Relaxed surfaces of Ti12Li8FB32 (R-3m)

Miller indices refer to the conventional cell with roughly a = 6.1 Å, c = 46.5 Å. A slab's termination, or an adsorbate's site, needn't be the most stable one. Unless it was free, the lattice is the bulk crystal's, which may come from another functional.

A (2 0 -2 11) slab (160 B, 5 F, 40 Li and 60 Ti atoms), relaxed in r2SCAN with the first 123 atoms held:
265
Lattice="6.0497 0 0 -3.0249 36.4335 0 0 0 28.1958" pbc="T T F"
Li 1.403 15.824 11.818
Li 4.647 15.824 11.818
B 0 17.627 11.799
B 3.025 17.598 11.82
Li 0 30.699 11.762
Li 0 34.181 11.806
B -1.514 35.845 11.802
B 1.514 35.845 11.802
B 0 10.78 11.942
B 3.025 10.809 11.922
Li 1.403 12.582 11.923
Li 4.647 12.582 11.923
F 0 14.203 11.871
B -1.511 28.995 11.94
B 1.511 28.995 11.94
Li 3.025 30.659 11.936
Li 3.025 34.141 11.979
B 0 3.496 12.348
B 3.025 3.497 12.348
B -1.513 21.713 12.349
B 1.513 21.713 12.349
Ti 1.516 1.671 12.457
Ti 4.533 1.671 12.457
Ti 0 19.883 12.457
Ti 3.025 19.884 12.451
B 3.025 36.345 12.518
B 1.516 18.065 12.555
B 4.534 18.065 12.555
B 0 36.285 12.56
B 1.512 7.614 12.876
B 4.538 7.614 12.876
B 0 25.83 12.877
B 3.025 25.831 12.877
Ti 0 5.786 12.984
Ti 3.025 5.786 12.984
Ti -1.512 24.002 12.984
Ti 1.512 24.002 12.984
B 1.512 3.957 13.091
B 4.538 3.957 13.091
B 0 22.173 13.091
B 3.025 22.175 13.09
B 0 11.659 13.449
B 3.025 11.72 13.407
B -1.509 29.939 13.412
B 1.509 29.939 13.412
Ti 1.516 9.9 13.511
Ti 4.533 9.9 13.511
Ti 0 28.121 13.516
Ti 3.025 28.122 13.51
B 0 8.075 13.619
B 3.025 8.074 13.619
B -1.512 26.291 13.618
B 1.512 26.291 13.618
B 0 0.792 14.025
B 3.025 0.762 14.046
Li 0 13.864 13.988
Li 0 17.345 14.032
B -1.514 19.01 14.028
B 1.514 19.01 14.028
Li -1.622 35.422 14.044
Li 1.622 35.422 14.044
B 0 30.407 14.148
Li -1.622 32.18 14.149
Li 1.622 32.18 14.149
F 3.025 33.801 14.097
B 1.511 12.159 14.166
B 4.539 12.159 14.166
Li 3.025 13.824 14.162
Li 3.025 17.306 14.205
B 3.025 30.378 14.168
B 1.513 4.878 14.575
B 4.537 4.878 14.575
B 0 23.096 14.574
B 3.025 23.094 14.574
Ti 0 3.047 14.683
Ti 3.025 3.048 14.677
B 3.025 19.51 14.744
Ti -1.508 21.269 14.683
Ti 1.508 21.269 14.683
B 1.516 1.23 14.781
B 4.534 1.23 14.781
B 0 19.45 14.786
B 0 8.994 15.103
B 3.025 8.996 15.103
B -1.513 27.212 15.102
B 1.513 27.212 15.102
Ti 1.512 7.167 15.21
Ti 4.537 7.167 15.21
Ti 0 25.384 15.21
Ti 3.025 25.384 15.21
B 0 5.338 15.316
B 3.025 5.339 15.316
B -1.513 23.555 15.317
B 1.513 23.555 15.317
B 1.509 13.104 15.638
B 4.541 13.104 15.638
B 0 31.318 15.633
Ti 0 11.285 15.742
Ti 3.025 11.286 15.736
Ti -1.508 29.498 15.736
Ti 1.508 29.498 15.736
B 3.025 31.257 15.675
B 1.512 9.456 15.844
B 4.538 9.456 15.844
B 0 27.672 15.845
B 3.025 27.673 15.845
Li 3.025 33.462 16.214
Li 0 0.51 16.257
B 1.514 2.174 16.253
B 4.535 2.174 16.253
F 3.025 16.966 16.322
Li 1.622 18.587 16.27
Li 4.428 18.587 16.27
B 0 20.36 16.271
B 3.025 20.39 16.251
Li 3.025 0.47 16.431
B 3.025 13.542 16.394
B 0 13.572 16.373
Li 1.622 15.345 16.375
Li 4.428 15.345 16.375
B -1.514 31.757 16.391
B 1.514 31.757 16.391
Li 0 33.422 16.387
Li 3.025 31.862 6.67
Li 0 31.377 7.51
B -1.498 33.149 7.516
B 1.498 33.149 7.516
B 3.025 33.615 7.893
B 0 0.675 7.973
B 3.025 0.679 7.979
B 0 33.596 7.971
Ti -1.5 35.421 8.049
Ti 1.5 35.421 8.049
B 1.51 1.223 8.526
B 4.539 1.223 8.526
B 1.512 4.751 8.504
B 4.537 4.751 8.504
F 0 29.839 8.458
Ti 0 3.072 8.567
Ti 3.025 3.07 8.568
B 0 5.299 9.068
B 3.025 5.299 9.069
Ti 1.513 7.145 9.083
Ti 4.536 7.145 9.083
B 0 8.766 9.08
B 3.025 8.772 9.079
Li 3.025 14.773 9.201
Li -1.311 29.169 9.548
Li 1.311 29.169 9.548
B 3.025 34.533 9.533
Li 0 11.009 9.629
Li 3.025 11.031 9.642
B 0 34.543 9.559
B 1.512 9.33 9.686
B 4.538 9.33 9.686
B 1.502 16.315 9.735
B 4.548 16.315 9.735
Li -1.531 32.782 9.679
Li 1.531 32.782 9.679
Li 0 14.585 9.939
B 1.512 2.152 10.089
B 4.537 2.152 10.089
B 0 16.804 10.132
B 3.025 16.751 10.133
B 0 20.261 10.194
B 3.025 20.252 10.191
Ti 0 0.338 10.258
Ti 3.025 0.335 10.27
Ti -1.504 18.578 10.28
Ti 1.504 18.578 10.28
B -1.518 34.951 10.311
B 1.518 34.951 10.311
B 0 6.229 10.63
B 3.025 6.23 10.631
B -1.513 24.357 10.72
B 1.513 24.357 10.72
B 0 2.597 10.847
B 3.025 2.593 10.848
Ti 1.513 4.407 10.794
Ti 4.537 4.407 10.794
B -1.514 20.812 10.758
B 1.514 20.812 10.758
Ti 0 22.659 10.805
Ti 3.025 22.663 10.805
B 1.511 10.34 11.168
B 4.538 10.34 11.168
B 3.025 28.459 11.236
Ti 0 8.519 11.322
Ti 3.025 8.523 11.322
B 0 24.904 11.297
B 3.025 24.901 11.298
Ti -1.512 26.742 11.348
Ti 1.512 26.742 11.348
B 0 28.424 11.299
B 1.513 6.688 11.382
B 4.537 6.688 11.382
B 0 6.263 16.811
B 3.025 6.263 16.811
Ti 1.511 4.446 16.866
Ti 4.538 4.446 16.866
B -1.514 20.942 16.895
B 1.514 20.942 16.895
Ti 0 22.597 16.879
Ti 3.025 22.597 16.877
B -1.512 24.472 16.906
B 1.512 24.472 16.906
B 0 2.617 17.031
B 3.025 2.66 17.001
B 1.513 10.358 17.34
B 4.537 10.358 17.34
Ti 0 8.544 17.4
Ti 3.025 8.546 17.398
Ti -1.515 26.718 17.389
Ti 1.515 26.718 17.389
B 0 28.571 17.437
B 3.025 28.574 17.437
B 0 25.022 17.473
B 3.025 25.031 17.47
B 1.512 6.722 17.563
B 4.537 6.722 17.563
Ti 1.507 12.633 17.93
Ti 4.543 12.633 17.93
B 3.025 14.397 17.933
B 0 14.47 17.882
Ti 0 30.774 17.913
Ti 3.025 30.823 17.926
B -1.517 29.127 18.001
B 1.517 29.127 18.001
B -1.514 32.668 18.03
B 1.514 32.668 18.03
B 0 10.798 18.095
B 3.025 10.797 18.098
Li 3.025 16.637 18.291
F 0 36.137 18.29
B 0 32.984 18.427
B 3.025 33.2 18.391
Li 1.563 1.896 18.528
Li 4.487 1.896 18.528
B 0 3.608 18.512
B 3.025 3.625 18.494
Li 0 16.648 18.576
Li -1.342 34.866 18.569
Li 1.342 34.866 18.569
B 1.516 14.883 18.659
B 4.533 14.883 18.659
B 1.513 4.172 19.11
B 4.537 4.172 19.11
Ti 0 5.8 19.111
Ti 3.025 5.802 19.108
B 1.513 7.644 19.128
B 4.537 7.644 19.128
Ti 1.511 9.871 19.62
Ti 4.538 9.871 19.62
B 0 8.191 19.69
B 3.025 8.192 19.69
B 0 11.7 19.656
B 3.025 11.701 19.654
B 1.511 12.23 20.219
B 4.539 12.23 20.219
Ti 0 13.88 20.155
Ti 3.025 13.869 20.186
B 1.506 15.859 20.225
B 4.544 15.859 20.225
B 3.025 16.168 20.534
B 0 16.12 20.642

A (0 1 -1 11) slab (128 B, 4 F, 32 Li and 48 Ti atoms), relaxed in r2SCAN with the first 104 atoms held:
212
Lattice="6.0497 0 0 3.0249 24.6704 0 0 0 29.5335" pbc="T T F"
B 6.05 4.53 11.593
B 3.025 4.579 11.648
B 4.538 19.093 11.575
B 7.562 19.093 11.575
B 3.025 18.413 12.122
B 6.05 18.414 12.124
B 1.511 3.88 12.177
B 4.539 3.88 12.177
Li 1.622 10.739 12.24
Li 4.428 10.739 12.24
Li 1.403 6.157 12.322
Li 4.647 6.157 12.322
Ti 3.025 20.783 12.281
Ti 6.05 20.783 12.281
B 4.535 13.016 12.385
B 7.564 13.016 12.385
B 3.025 23.153 12.439
B 6.05 23.153 12.438
B 6.05 12.317 12.914
B 3.025 12.366 12.969
B 4.538 22.474 12.987
B 7.562 22.474 12.987
Ti 1.508 0.174 13.142
Ti 4.541 0.174 13.142
Ti 3.025 14.688 13.059
Ti 6.05 14.682 13.058
B 3.025 17.054 13.219
B 6.05 17.054 13.218
B 1.509 2.534 13.295
B 4.541 2.534 13.295
B 3.025 1.838 13.822
B 6.05 1.862 13.849
Li 3.025 4.088 13.828
Li 6.05 4.265 13.847
B 4.538 16.373 13.766
B 7.562 16.373 13.766
F 6.05 6.408 13.924
Ti 4.537 18.743 13.924
Ti 7.562 18.743 13.924
Li 6.05 8.551 14.002
Li 3.025 8.728 14.02
B 3.025 10.978 14.026
B 6.05 10.954 14
B 4.537 21.114 14.083
B 7.562 21.114 14.083
B 1.509 10.282 14.554
B 4.541 10.282 14.554
B 3.025 20.433 14.631
B 6.05 20.433 14.629
Ti 4.541 12.643 14.707
Ti 7.558 12.643 14.707
Ti 3.025 22.805 14.79
Ti 6.05 22.799 14.79
B 3.025 0.45 14.88
B 6.05 0.499 14.935
B 4.537 15.013 14.862
B 7.563 15.013 14.862
B 3.025 14.334 15.411
B 6.05 14.333 15.409
Li 1.403 6.659 15.527
Li 4.647 6.659 15.527
B 4.539 24.471 15.464
B 7.56 24.471 15.464
Li 1.622 2.078 15.609
Li 4.428 2.078 15.609
Ti 3.025 16.704 15.568
Ti 6.05 16.704 15.568
B 1.511 8.936 15.672
B 4.539 8.936 15.672
B 3.025 19.073 15.725
B 6.05 19.074 15.727
B 3.025 8.238 16.201
B 6.05 8.287 16.256
Ti 3.025 10.602 16.346
Ti 6.05 10.608 16.346
B 4.537 18.394 16.274
B 7.563 18.394 16.274
Ti 4.541 20.765 16.429
Ti 7.558 20.765 16.429
B 3.025 12.974 16.505
B 6.05 12.974 16.506
B 4.541 23.125 16.582
B 7.559 23.125 16.582
Li 6.05 0.008 17.116
Li 3.025 0.185 17.134
B 1.513 12.293 17.053
B 4.537 12.293 17.053
B 3.025 22.429 17.11
B 6.05 22.453 17.136
F 3.025 2.329 17.212
Ti 4.537 14.664 17.212
Ti 7.562 14.664 17.212
Li 3.025 4.472 17.289
Li 6.05 4.649 17.308
B 3.025 6.875 17.287
B 6.05 6.899 17.313
B 4.538 17.034 17.37
B 7.562 17.034 17.37
B 1.516 6.202 17.841
B 4.534 6.202 17.841
B 3.025 16.353 17.917
B 6.05 16.354 17.918
Ti 1.516 8.563 17.994
Ti 4.533 8.563 17.994
Li 6.05 16.65 7.4
Li 3.025 17.002 7.405
F 6.05 14.738 7.479
B 3.025 19.265 7.617
B 6.05 19.263 7.611
B 4.542 18.536 7.997
B 7.557 18.536 7.997
Ti 4.539 20.802 8.149
Ti 7.56 20.802 8.149
B 4.538 23.263 8.402
B 7.562 23.263 8.402
B 3.025 22.555 8.749
B 6.05 22.556 8.75
Li 4.731 14.842 8.83
Li 7.368 14.842 8.83
Ti 3.025 0.159 9.02
Ti 6.05 0.158 9.018
B 4.539 17.123 9.075
B 7.56 17.123 9.075
B 3.025 2.627 9.27
B 6.05 2.622 9.267
B 1.511 1.92 9.599
B 4.539 1.92 9.599
B 3.025 16.401 9.585
B 6.05 16.48 9.687
Li 6.05 8.022 9.797
Ti 3.025 18.77 9.822
Ti 6.05 18.78 9.823
Ti 1.524 4.193 9.895
Ti 4.526 4.193 9.895
B 3.025 21.157 9.913
B 6.05 21.157 9.913
B 1.52 6.526 10.161
B 4.529 6.526 10.161
B 6.05 5.941 10.362
B 3.025 5.977 10.45
Li 3.025 8.296 10.394
B 4.536 20.471 10.472
B 7.563 20.471 10.472
Li 3.025 12.74 10.739
Li 6.05 12.835 10.749
B 3.025 15.036 10.68
B 6.05 15.073 10.734
Ti 4.538 22.819 10.672
Ti 7.561 22.819 10.672
B 1.513 0.517 10.762
B 4.537 0.517 10.762
F 3.025 9.99 11.036
B 4.535 14.366 11.249
B 7.564 14.366 11.249
B 3.025 24.512 11.326
B 6.05 24.513 11.327
Ti 4.534 16.727 11.422
Ti 7.566 16.727 11.422
Ti 3.025 2.185 11.533
Ti 6.05 2.173 11.533
Ti 3.025 18.727 18.084
Ti 6.05 18.729 18.085
B 1.512 10.928 18.166
B 4.538 10.928 18.166
B 3.025 21.074 18.22
B 6.05 21.082 18.226
Li 1.633 2.653 18.719
Li 4.417 2.653 18.719
B 3.025 10.255 18.731
B 6.05 10.256 18.733
Ti 3.025 12.622 18.817
Ti 6.05 12.622 18.818
B 4.537 20.392 18.776
B 7.562 20.392 18.776
Li 4.531 22.669 18.78
Li 7.569 22.669 18.78
B 3.025 14.976 19.019
B 6.05 14.976 19.019
B 1.514 4.84 19.158
B 4.536 4.84 19.158
B 6.05 4.262 19.35
B 3.025 4.362 19.433
Ti 3.025 6.633 19.622
Ti 6.05 6.601 19.62
B 4.537 14.289 19.576
B 7.562 14.289 19.576
Ti 4.537 16.674 19.679
Ti 7.562 16.674 19.679
B 3.025 8.876 19.913
B 6.05 8.87 19.904
B 4.537 19.022 19.892
B 7.562 19.022 19.892
B 1.51 8.164 20.253
B 4.539 8.164 20.253
B 3.025 18.331 20.449
B 6.05 18.331 20.449
Li 3.025 20.58 20.418
Li 6.05 20.58 20.42
Ti 1.512 10.622 20.475
Ti 4.538 10.622 20.475
B 4.537 12.892 20.743
B 7.562 12.892 20.743
B 3.025 12.185 21.091
B 6.05 12.186 21.091
Ti 3.025 14.627 21.335
Ti 6.05 14.627 21.337
B 3.025 16.887 21.502
B 6.05 16.887 21.502
B 4.537 16.156 21.881
B 7.562 16.156 21.881
Li 4.537 18.424 22.092
Li 7.562 18.424 22.092

A (01-15) slab (96 B, 3 F, 24 Li and 36 Ti atoms), relaxed in r2SCAN with the first 63 atoms held:
159
Lattice="6.0497 0 0 3.0249 17.7719 0 0 0 28.4503" pbc="T T F"
Li 1.622 3.276 11.758
Li 4.428 3.276 11.758
B 6.05 4.992 11.801
B 3.025 5.058 11.833
B 3.025 12.309 11.913
B 6.05 12.31 11.914
Ti 4.541 14.141 11.942
Ti 7.558 14.141 11.942
B 3.025 15.938 11.958
B 6.05 15.971 11.974
B 1.513 8.217 12.613
B 4.537 8.217 12.613
Ti 3.025 10.049 12.644
Ti 6.05 10.049 12.644
B 4.537 11.881 12.674
B 7.563 11.881 12.674
B 6.05 4.128 13.314
B 3.025 4.16 13.329
Ti 1.508 5.958 13.346
Ti 4.541 5.958 13.346
B 3.025 7.79 13.374
B 6.05 7.789 13.373
B 3.025 15.04 13.454
B 6.05 15.106 13.487
Li 4.428 16.822 13.529
Li 7.672 16.822 13.529
B 1.509 3.708 14.077
B 4.541 3.708 14.077
Li 6.05 1.896 14.205
Li 3.025 2.067 14.156
B 4.538 11.023 14.195
B 7.562 11.023 14.195
Ti 3.025 12.85 14.229
Ti 6.05 12.856 14.227
B 4.535 14.653 14.237
B 7.564 14.653 14.237
B 3.025 6.931 14.894
B 6.05 6.932 14.895
Ti 1.512 8.762 14.925
Ti 4.537 8.762 14.925
F 3.025 17.648 14.925
B 3.025 10.593 14.955
B 6.05 10.593 14.957
B 1.511 2.871 15.614
B 4.539 2.871 15.614
Ti 3.025 4.668 15.623
Ti 6.05 4.674 15.622
Li 3.025 15.628 15.646
B 1.513 6.501 15.655
B 4.537 6.501 15.655
Li 6.05 15.457 15.694
B 4.534 13.816 15.774
B 7.565 13.816 15.774
Li 1.403 0.702 16.321
Li 4.647 0.702 16.321
B 3.025 2.418 16.364
B 6.05 2.484 16.396
B 3.025 9.736 16.478
B 6.05 9.734 16.476
Ti 4.533 11.566 16.505
Ti 7.566 11.566 16.505
B 3.025 13.396 16.537
B 6.05 13.364 16.521
B 3.025 14.924 7.427
B 6.05 14.912 7.427
Ti 4.536 16.561 7.439
Ti 7.564 16.561 7.439
B 4.539 14.404 8.018
B 7.561 14.404 8.018
B 4.537 10.899 8.126
B 7.562 10.899 8.126
Ti 3.025 12.578 8.119
Ti 6.05 12.576 8.119
Li 1.723 1.582 8.619
Li 4.326 1.582 8.619
B 3.025 10.37 8.712
B 6.05 10.368 8.712
F 3.025 2.844 8.789
Ti 1.513 8.53 8.8
Ti 4.537 8.53 8.8
B 6.05 17.456 8.809
B 3.025 17.552 8.81
B 3.025 6.912 8.876
B 6.05 6.908 8.875
Li 3.025 4.565 9.432
Li 6.05 4.718 9.54
B 1.514 6.378 9.507
B 4.535 6.378 9.507
B 4.536 13.557 9.608
B 7.563 13.557 9.608
B 4.538 17.21 9.618
B 7.561 17.21 9.618
Ti 3.025 15.404 9.699
Ti 6.05 15.385 9.71
B 3.025 9.512 10.311
B 6.05 9.51 10.311
Ti 4.536 11.334 10.397
Ti 7.563 11.334 10.397
B 3.025 13.149 10.382
B 6.05 13.147 10.382
B 1.516 5.446 11.023
B 4.534 5.446 11.023
Li 3.025 0.269 11.099
Li 6.05 0.298 11.067
Ti 3.025 7.264 11.101
Ti 6.05 7.259 11.105
B 4.538 9.082 11.082
B 7.562 9.082 11.082
B 4.536 16.388 11.206
B 7.564 16.388 11.206
B 1.512 5.666 17.187
B 4.538 5.666 17.187
Ti 3.025 7.478 17.158
Ti 6.05 7.481 17.16
B 4.537 9.295 17.238
B 7.562 9.295 17.238
B 3.025 1.615 17.907
B 6.05 1.615 17.914
Ti 1.516 3.437 17.876
Ti 4.533 3.437 17.876
B 3.025 5.261 17.963
B 6.05 5.259 17.964
Li 4.535 14.241 17.969
Li 7.564 14.241 17.969
B 3.025 12.529 18.06
B 6.05 12.525 18.064
Li 6.05 17.228 18.558
B 1.517 1.226 18.685
B 4.533 1.226 18.685
Ti 6.05 10.249 18.742
Ti 3.025 10.258 18.745
Li 3.025 17.219 18.668
B 1.513 8.431 18.819
B 4.537 8.431 18.819
B 4.541 12.13 18.833
B 7.559 12.13 18.833
Ti 1.51 6.255 19.44
Ti 4.54 6.255 19.44
B 3.025 7.931 19.435
B 6.05 7.938 19.437
B 3.025 4.423 19.566
B 6.05 4.41 19.552
Ti 6.05 2.192 20.145
Ti 3.025 2.269 20.148
B 1.507 3.901 20.14
B 4.542 3.901 20.14
Li 3.025 13.149 20.235
B 1.504 0.379 20.354
B 4.546 0.379 20.354
B 4.534 11.292 20.448
B 7.565 11.292 20.448
Li 6.05 13.267 20.371
B 3.025 0.067 20.673
B 3.025 17.678 20.803
B 3.025 11.075 20.879
B 6.05 11.091 20.866
F 6.05 14.845 21.216
Li 4.691 16.04 21.155
Li 7.409 16.04 21.155

A (10-14) slab (96 B, 3 F, 24 Li and 36 Ti atoms), relaxed in r2SCAN with the first 92 atoms held:
159
Lattice="6.0497 0 0 0 16.982 0 0 0 30.8698" pbc="T T F"
Li 3.025 1.411 11.626
B 1.514 16.68 11.579
B 4.535 16.68 11.579
Li 0 1.349 11.793
B 0 9.769 11.825
B 3.025 9.767 11.825
Ti 1.512 11.594 11.959
Ti 4.537 11.594 11.959
Li 3.025 4.857 12.125
B 0 13.421 12.093
B 3.025 13.42 12.093
Li 0 4.795 12.292
B 1.511 6.508 12.34
B 4.539 6.508 12.34
B 1.513 13.78 12.888
B 4.537 13.78 12.888
Ti 0 15.609 13.021
Ti 3.025 15.607 13.027
B 3.025 6.844 13.149
B 0 6.91 13.115
B 1.516 0.442 13.162
B 4.534 0.442 13.162
Ti 1.516 8.662 13.285
Ti 4.533 8.662 13.285
B 0 10.485 13.417
B 3.025 10.487 13.417
B 0 0.777 13.969
B 3.025 0.809 13.952
Li 1.403 2.567 14.186
Li 4.647 2.567 14.186
B 1.512 10.845 14.214
B 4.538 10.845 14.214
F 0 4.181 14.347
Ti 0 12.672 14.347
Ti 3.025 12.672 14.347
Li 1.403 5.795 14.507
Li 4.647 5.795 14.507
B 1.512 14.499 14.48
B 4.538 14.499 14.48
B 0 7.584 14.724
B 3.025 7.552 14.741
B 0 14.858 15.277
B 3.025 14.857 15.277
Ti 1.516 16.682 15.408
Ti 4.533 16.682 15.408
B 3.025 1.517 15.545
B 1.516 7.92 15.531
B 4.534 7.92 15.531
B 0 1.452 15.578
Ti 0 9.734 15.672
Ti 3.025 9.736 15.666
B 1.513 11.563 15.805
B 4.537 11.563 15.805
B 1.511 1.853 16.354
B 4.539 1.853 16.354
Li 0 3.566 16.401
Li 3.025 3.504 16.568
B 0 11.922 16.601
B 3.025 11.924 16.6
Ti 1.512 13.749 16.734
Ti 4.537 13.749 16.734
Li 0 7.012 16.901
B 0 15.575 16.869
B 3.025 15.577 16.868
Li 3.025 6.95 17.068
B 1.514 8.663 17.115
B 4.535 8.663 17.115
B 1.512 15.935 17.664
B 4.538 15.935 17.664
Ti 0 0.78 17.802
Ti 3.025 0.782 17.796
B 1.509 2.597 17.938
B 4.541 2.597 17.938
B 0 9 17.924
B 3.025 9.065 17.891
Ti 1.508 10.817 18.061
Ti 4.541 10.817 18.061
B 0 12.642 18.192
B 3.025 12.64 18.192
B 3.025 2.932 18.744
B 0 2.964 18.728
Li 1.622 4.722 18.962
Li 4.428 4.722 18.962
B 1.513 13 18.989
B 4.537 13 18.989
F 3.025 6.336 19.122
Ti 0 14.827 19.122
Ti 3.025 14.827 19.122
Li 1.622 7.95 19.282
Li 4.428 7.95 19.282
B 1.513 16.654 19.255
B 4.537 16.654 19.255
Li 0 3.179 6.791
Li 3.025 2.631 7.522
B 1.526 4.394 7.744
B 4.523 4.394 7.744
F 3.025 0.968 8.227
B 0 4.812 8.172
B 3.025 4.782 8.247
Ti 1.526 6.582 8.564
Ti 4.524 6.582 8.564
B 0 8.264 8.707
B 3.025 8.269 8.713
Li 1.712 0.186 9.233
Li 4.338 0.186 9.233
B 1.511 8.736 9.327
B 4.539 8.736 9.327
Ti 0 10.567 9.615
Ti 3.025 10.564 9.614
Li 1.49 3.748 9.846
Li 4.56 3.748 9.846
B 1.512 12.259 9.756
B 4.538 12.259 9.756
B 0 5.504 9.918
B 3.025 5.509 9.943
B 0 12.709 10.411
B 3.025 12.715 10.406
B 1.507 5.818 10.742
B 4.543 5.818 10.742
Ti 1.513 14.528 10.695
Ti 4.537 14.528 10.695
B 0 16.24 10.808
Ti 0 7.627 10.928
Ti 3.025 7.623 10.94
B 3.025 16.194 10.866
B 1.513 9.445 11.001
B 4.537 9.445 11.001
B 3.025 9.786 19.53
B 0 9.752 19.556
B 0 16.979 20.071
B 3.025 16.977 20.073
Ti 1.506 1.836 20.15
Ti 4.543 1.836 20.15
B 1.514 10.237 20.228
B 4.535 10.237 20.228
B 0 3.661 20.34
B 3.025 3.582 20.38
Ti 0 11.868 20.426
Ti 3.025 11.872 20.421
B 1.512 13.7 20.681
B 4.537 13.7 20.681
Li 3.025 5.753 21.028
B 1.516 3.968 21.165
B 4.533 3.968 21.165
Li 0 5.728 21.314
B 0 14.171 21.319
B 3.025 14.172 21.32
Ti 1.511 15.852 21.464
Ti 4.539 15.852 21.464
B 0 0.68 21.741
B 3.025 0.681 21.74
B 1.511 1.133 22.367
B 4.539 1.133 22.367
Ti 0 2.778 22.519
Ti 3.025 2.763 22.547
B 1.506 4.732 22.844
B 4.544 4.732 22.844
B 3.025 4.999 23.189
B 0 4.935 23.292

A (01-18) slab (96 B, 3 F, 24 Li and 36 Ti atoms), relaxed in r2SCAN with the first 57 atoms held:
159
Lattice="6.0497 0 0 0 20.8515 0 0 0 26.3677" pbc="T T F"
B 1.514 9.476 11.239
B 4.535 9.476 11.239
B 0 13.595 11.426
B 3.025 13.595 11.427
Li 1.622 7.205 11.455
Li 4.428 7.205 11.455
Ti 0 11.227 11.642
Ti 3.025 11.233 11.641
B 1.513 17.741 11.639
B 4.537 17.741 11.639
B 0 0.971 11.795
B 3.025 1.028 11.842
B 0 8.87 11.872
B 3.025 8.927 11.918
Ti 1.512 15.375 11.857
Ti 4.537 15.375 11.857
B 1.512 13.009 12.074
B 4.538 13.009 12.074
Ti 0 19.516 12.072
Ti 3.025 19.522 12.071
Li 1.403 2.693 12.259
Li 4.647 2.693 12.259
B 0 17.154 12.287
B 3.025 17.155 12.288
B 1.511 0.422 12.474
B 4.539 0.422 12.474
B 0 7.695 13.159
B 3.025 7.723 13.182
B 1.513 11.839 13.371
B 4.537 11.839 13.371
Li 0 5.322 13.54
Li 3.025 5.5 13.53
Ti 1.508 9.474 13.591
Ti 4.541 9.474 13.591
B 0 15.985 13.584
B 3.025 15.984 13.583
F 0 3.194 13.801
B 1.509 7.118 13.812
B 4.541 7.118 13.812
Ti 0 13.62 13.801
Ti 3.025 13.62 13.801
B 1.509 20.121 13.79
B 4.541 20.121 13.79
B 0 11.254 14.018
B 3.025 11.255 14.02
Ti 1.508 17.765 14.012
Ti 4.541 17.765 14.012
Li 3.025 0.888 14.072
Li 0 1.065 14.062
B 1.513 15.4 14.232
B 4.537 15.4 14.232
B 0 19.544 14.444
B 3.025 19.516 14.421
B 1.511 5.966 15.128
B 4.539 5.966 15.128
B 0 10.085 15.316
B 3.025 10.084 15.315
B 4.537 13.108 7.402
Li 4.535 10.835 7.64
Li 1.514 11.016 7.584
B 0 17.173 7.626
B 3.024 17.176 7.627
B 1.508 0.43 7.83
B 4.542 0.429 7.831
Ti 3.093 14.754 7.835
Ti 5.982 14.756 7.834
Ti 1.509 18.822 7.994
Ti 4.541 18.824 7.994
B 0 4.489 8.099
B 3.143 12.473 8.058
B 5.933 12.476 8.056
B 1.513 16.519 8.051
B 4.536 16.531 8.072
Ti 3.026 2.033 8.195
Ti 0 2.098 8.208
B 3.026 4.31 8.191
Li 1.676 6.188 8.187
Li 4.379 6.187 8.189
B 0.001 20.648 8.289
B 3.024 20.64 8.274
B 1.504 3.925 8.423
B 4.547 3.924 8.426
F 3.03 7.428 8.363
B 0.005 11.226 9.235
B 3.02 11.229 9.238
B 1.512 15.338 9.439
Li 3.019 8.892 9.493
B 4.538 15.364 9.493
Li 0.004 9 9.629
Ti 1.512 13.01 9.681
B 0 19.465 9.656
B 3.025 19.463 9.656
B 1.516 2.708 9.85
B 4.534 2.707 9.849
Ti 4.537 13.02 9.778
B 1.516 10.638 9.911
B 4.533 10.625 9.908
Ti 0.006 17.12 9.943
Ti 3.019 17.12 9.946
Ti 1.518 0.37 10.141
Ti 4.532 0.369 10.141
B 0.004 14.783 10.137
B 3.021 14.783 10.137
Li 0.001 4.429 10.275
B 1.512 18.89 10.319
B 4.538 18.891 10.32
Li 3.025 4.38 10.394
B 3.025 2.147 10.515
B 0 2.158 10.515
Li 1.396 3.708 15.223
Li 4.651 3.71 15.214
Ti 3.024 7.731 15.492
Ti 6.049 7.747 15.494
B 1.512 14.213 15.536
B 4.538 14.214 15.536
Ti 1.512 11.86 15.711
Ti 4.538 11.86 15.709
B 3.026 18.336 15.737
B 3.019 5.365 15.783
B 6.048 5.48 15.802
B 0.007 18.364 15.758
Ti 0.002 15.997 15.922
Ti 3.025 15.991 15.921
B 1.512 9.508 15.989
B 4.536 9.508 15.989
Li 4.523 19.97 16.035
B 0 13.622 16.196
B 3.025 13.621 16.195
Li 1.605 20.072 16.18
B 1.517 17.757 16.406
B 4.538 17.759 16.41
B 6.044 4.321 17.038
B 3.004 4.067 17.141
Ti 1.542 6.035 17.428
Ti 4.499 6.041 17.429
B 1.507 8.316 17.359
B 4.539 8.317 17.359
Li 3.274 1.815 17.456
B 1.437 3.552 17.575
B 4.566 3.618 17.564
B 0 12.423 17.566
B 3.025 12.423 17.568
F 2.3 0.295 17.684
Ti 3.024 10.136 17.655
Ti 6.049 10.134 17.652
B 1.515 16.5 17.681
B 4.536 16.498 17.684
B 3.021 7.669 17.804
B 6.047 7.664 17.807
B 6 2.958 17.925
Ti 1.514 14.237 17.878
Ti 4.537 14.237 17.878
B 1.512 11.777 18.021
B 4.537 11.777 18.022
Li 0.001 18.096 18.009
Li 3.021 18.142 18.009
B 0.001 15.835 18.175
B 3.026 15.837 18.177
Li 1.053 1.178 18.535
